Relaxed surfaces of IrAs3 (Im-3)

Miller indices refer to the conventional cell with roughly a = 8.5 Å. A slab's termination, or an adsorbate's site, needn't be the most stable one. Unless it was free, the lattice is the bulk crystal's, which may come from another functional.

A (100) slab (36 As and 12 Ir atoms), relaxed in r2SCAN with the first 16 atoms held:
48
Lattice="8.5145 0 0 0 8.5145 0 0 0 25.8566" pbc="T T F"
As 3.022 1.295 11.417
As 5.492 1.295 11.417
As 3.022 7.219 11.417
As 5.492 7.219 11.417
As 0 1.235 12.712
As 1.295 4.257 12.652
As 7.219 4.257 12.652
As 0 7.279 12.712
Ir 2.129 2.129 13.546
Ir 6.386 2.129 13.546
Ir 2.129 6.386 13.546
Ir 6.386 6.386 13.546
As 2.962 0 14.439
As 5.552 0 14.439
As 4.257 3.022 14.379
As 4.257 5.492 14.379
As 1.218 3.002 7.141
As 7.296 3.002 7.141
As 1.218 5.513 7.141
As 7.296 5.513 7.141
As 3.068 0 8.489
As 5.446 0 8.489
As 4.257 3.137 8.798
As 4.257 5.378 8.798
Ir 2.121 2.12 9.282
Ir 6.393 2.12 9.282
Ir 2.121 6.395 9.282
Ir 6.393 6.395 9.282
As 0 1.225 10.102
As 1.264 4.257 10.143
As 7.25 4.257 10.143
As 0 7.29 10.102
As 1.245 2.98 15.646
As 7.27 2.98 15.646
As 1.245 5.534 15.646
As 7.27 5.534 15.646
As 3 0 16.98
As 5.515 0 16.98
As 4.257 3.032 16.956
As 4.257 5.483 16.956
Ir 2.08 2.184 17.686
Ir 6.435 2.184 17.686
Ir 2.08 6.33 17.686
Ir 6.435 6.33 17.686
As 0 1.164 18.255
As 0 7.351 18.255
As 1.286 4.257 18.633
As 7.228 4.257 18.633

A (100) slab (36 As and 12 Ir atoms), relaxed in r2SCAN:
48
Lattice="8.5145 0 0 0 8.5145 0 0 0 27.0917" pbc="T T F"
As 0 2.971 7.768
As 0 5.543 7.768
As 3.009 0 8.461
As 5.506 0 8.461
As 4.257 3.109 8.699
As 4.257 5.405 8.699
Ir 2.069 2.124 9.292
Ir 6.446 2.124 9.292
Ir 2.068 6.391 9.292
Ir 6.446 6.391 9.292
As 0 1.212 10.174
As 1.26 4.257 10.19
As 7.254 4.257 10.19
As 0 7.303 10.174
As 3.011 1.296 11.398
As 5.504 1.295 11.398
As 3.011 7.219 11.398
As 5.504 7.219 11.398
As 1.279 4.257 12.682
As 7.236 4.257 12.682
As 0 1.233 12.75
As 0 7.281 12.75
Ir 2.129 2.129 13.546
Ir 6.386 2.129 13.546
Ir 2.129 6.386 13.546
Ir 6.386 6.386 13.546
As 4.257 3.024 14.341
As 4.257 5.49 14.341
As 2.978 0 14.409
As 5.536 0 14.409
As 1.247 2.962 15.694
As 7.268 2.962 15.694
As 1.247 5.553 15.694
As 7.268 5.553 15.694
As 2.997 0 16.901
As 5.517 0 16.901
As 4.257 3.045 16.918
As 4.257 5.469 16.918
Ir 2.189 2.134 17.799
Ir 6.326 2.134 17.799
Ir 2.189 6.381 17.799
Ir 6.326 6.381 17.799
As 0 1.148 18.393
As 0 7.366 18.393
As 1.249 4.257 18.631
As 7.266 4.257 18.631
As 4.257 1.286 19.324
As 4.257 7.229 19.324

A (310) slab (48 As and 16 Ir atoms), relaxed in r2SCAN with the first 22 atoms held:
64
Lattice="8.5145 0 0 -4.2572 13.4626 0 0 0 25.4392" pbc="T T F"
As 0 12.954 10.672
As 1.295 3.864 10.827
As 7.219 3.864 10.827
As 4.257 8.351 11.021
Ir 2.129 0 11.783
Ir 6.386 0 11.783
As 4.257 5.112 12.545
As -1.295 9.598 12.739
As 1.295 9.598 12.739
As 0 0.508 12.894
As -1.235 6.322 13.012
As 1.235 6.322 13.012
Ir 2.129 4.039 13.129
Ir 6.386 4.039 13.129
As 3.022 1.756 13.247
As 5.492 1.756 13.247
As 4.257 7.569 13.364
As -1.295 11.942 13.52
As 1.295 11.942 13.52
As 0 2.966 13.713
Ir -2.129 8.078 14.475
Ir 2.129 8.078 14.475
As 0 2.45 7.282
As 3.008 6.908 7.276
As 5.506 6.908 7.276
Ir 2.09 1.325 7.899
Ir 6.425 1.325 7.899
As 3.105 3.515 7.888
As 5.41 3.515 7.888
As 0 4.768 8.047
As -3.025 12.465 7.955
As 3.025 12.465 7.955
As 3.03 9.235 8.169
As 5.484 9.235 8.169
As 4.257 0.486 8.401
Ir 2.123 5.398 9.066
Ir 6.391 5.398 9.066
As 0 10.562 9.755
As 1.271 1.491 10.086
As 7.244 1.491 10.086
As 4.257 5.937 10.18
As -3.022 11.699 10.343
As 3.022 11.699 10.343
Ir -2.118 9.449 10.449
Ir 2.118 9.449 10.449
As -1.23 7.16 10.537
As 1.23 7.16 10.537
As 4.257 13.254 15.336
As 2.993 4.304 15.42
As 5.522 4.304 15.42
As 0 8.728 15.459
As 3.031 0.922 15.648
As 5.484 0.922 15.648
As -3.114 9.979 15.595
As 3.114 9.979 15.595
Ir -2.089 12.118 15.713
Ir 2.089 12.118 15.713
As 0 2.22 16.107
As 3 6.632 16.341
As 5.515 6.632 16.341
As 0 11.027 16.373
Ir 2.269 2.681 16.974
Ir 6.246 2.681 16.974
As 4.257 2.85 18.172

A (110) slab (24 As and 8 Ir atoms), relaxed in r2SCAN with the first 13 atoms held:
32
Lattice="7.3738 0 0 -2.4579 6.952 0 0 0 25.488" pbc="T T F"
Ir 3.687 0 11.086
Ir -1.229 3.476 11.086
As 0.035 1.562 11.959
As 3.455 6.399 11.959
As 0.035 5.189 12.307
As 3.455 1.258 13.181
As 4.881 3.275 13.181
Ir 1.229 1.738 14.096
As 1.461 4.181 14.054
Ir 3.687 5.214 14.096
As -1.461 6.247 14.139
As 4.951 0.201 15.012
As 6.377 2.218 15.012
As -1.491 4.753 7.185
As -0.063 6.774 7.185
As 6.397 0.69 8.103
Ir 1.199 1.714 8.246
Ir 3.699 5.25 8.246
As 3.203 2.95 8.365
As -0.018 3.723 8.949
As 1.4 5.728 8.949
As 4.832 1.797 9.822
As 1.469 0.519 10.234
As 4.917 5.394 10.234
As -0.031 5.236 15.931
As 2.39 1.963 16.272
As 3.862 4.044 16.272
Ir 3.801 0.039 17.034
Ir 6.147 3.355 17.034
As 1.001 2.973 18.07
As 2.447 5.018 18.07
As 4.976 1.696 18.151

A (301) slab (48 As and 16 Ir atoms), relaxed in r2SCAN with the first 26 atoms held:
64
Lattice="8.5145 0 0 4.2572 13.4626 0 0 0 25.3252" pbc="T T F"
As 7.219 10.379 10.751
As 9.81 10.379 10.751
Ir 6.386 8.078 10.926
Ir 10.643 8.078 10.926
As 2.962 5.776 11.1
As 5.552 5.776 11.1
As 1.235 2.575 11.335
As 7.279 2.575 11.335
As 8.514 13.228 11.764
As 4.257 8.662 11.999
Ir 6.386 12.116 12.272
Ir 10.643 12.116 12.272
As 4.257 2.108 12.545
As 4.257 11.005 12.78
As 7.279 8.195 13.209
As 9.75 8.195 13.209
As 2.962 4.994 13.444
As 5.552 4.994 13.444
Ir 2.129 2.693 13.618
Ir 6.386 2.693 13.618
As 1.295 0.391 13.793
As 7.219 0.391 13.793
As 7.279 10.653 14.028
As 9.75 10.653 14.028
As 4.257 7.843 14.456
As 8.514 3.277 14.692
As 4.257 12.809 7.341
As 3.067 5.651 7.94
As 5.448 5.651 7.94
As 1.216 2.268 8.116
As 7.298 2.268 8.116
As 7.289 11.173 8.392
As 9.74 11.173 8.392
Ir 6.261 13.414 8.351
Ir 10.768 13.414 8.351
As 3 8.084 8.589
As 5.514 8.084 8.589
As 4.257 0.547 9.272
As 8.514 5.147 9.391
Ir 2.141 4.026 9.569
Ir 6.373 4.026 9.569
As 4.257 2.891 10.063
As 8.514 7.268 10.147
As 1.231 0.119 10.553
As 7.283 0.119 10.553
Ir 6.417 6.711 14.981
Ir 10.612 6.711 14.981
As 8.514 5.667 15.097
As 4.257 10.183 15.265
As 3.021 2.869 15.865
As 5.494 2.869 15.865
Ir 6.448 10.797 16.217
Ir 10.581 10.797 16.217
As 5.525 13.077 16.196
As 11.504 13.077 16.196
As 7.269 8.541 16.475
As 9.76 8.541 16.475
As 3.021 5.233 16.809
As 5.493 5.233 16.809
As 8.514 11.685 17.066
As 8.514 2.572 17.193
Ir 2.096 1.428 17.455
Ir 6.418 1.428 17.455
As 4.257 0.436 17.925
